Relaxed surfaces of SiMn4B4 (Immm)

Miller indices refer to the conventional cell with roughly a = 2.9 Å, b = 18.0 Å, c = 2.9 Å. A slab's termination, or an adsorbate's site, needn't be the most stable one. Unless it was free, the lattice is the bulk crystal's, which may come from another functional.

A (010) slab with Si beyond the crystal's formula (B8Mn8Si3), relaxed in r2SCAN:
19
Lattice="3.0008 0 0 0 2.9287 0 0 0 32.0163" pbc="T T F"
Si 1.5 1.464 7.022
Mn 0 0 8.521
B 1.5 1.464 9.165
B 1.5 0 10.168
Mn 0 1.464 10.76
Mn 1.5 0 12.382
B 0 1.464 12.975
B 0 0 13.946
Mn 1.5 1.464 14.593
Si 0 0 16.007
Mn 1.5 1.464 17.421
B 0 0 18.068
B 0 1.464 19.039
Mn 1.5 0 19.632
Mn 0 1.464 21.254
B 1.5 0 21.846
B 1.5 1.464 22.849
Mn 0 0 23.493
Si 1.5 1.464 24.993

A (010) slab with Mn2Si2 beyond the crystal's formula (B16Mn18Si6), relaxed in r2SCAN:
40
Lattice="3.0008 0 0 0 5.8574 0 0 0 34.8493" pbc="T T F"
Mn 1.5 4.393 7.171
Si 0 0.128 8.508
Si 0 2.801 8.508
Mn 1.5 4.393 9.948
Mn 1.5 1.464 9.99
B 0 2.931 10.611
B 0 5.855 10.611
B 0 1.464 11.594
B 0 4.393 11.571
Mn 1.5 2.93 12.179
Mn 1.5 5.856 12.179
Mn 0 1.464 13.801
Mn 0 4.393 13.8
B 1.5 0 14.396
B 1.5 2.929 14.396
B 1.5 1.464 15.365
B 1.5 4.393 15.363
Mn 0 0 16.007
Mn 0 2.929 16.007
Si 1.5 1.464 17.425
Si 1.5 4.393 17.424
Mn 0 0 18.842
Mn 0 2.929 18.842
B 1.5 1.464 19.486
B 1.5 4.393 19.484
B 1.5 0 20.453
B 1.5 2.929 20.453
Mn 0 1.464 21.049
Mn 0 4.393 21.047
Mn 1.5 0.001 22.669
Mn 1.5 2.927 22.669
B 0 1.464 23.277
B 0 4.393 23.254
B 0 0.002 24.237
B 0 2.927 24.237
Mn 1.5 1.464 24.9
Mn 1.5 4.393 24.859
Si 0 3.056 26.34
Si 0 5.73 26.34
Mn 1.5 1.464 27.677
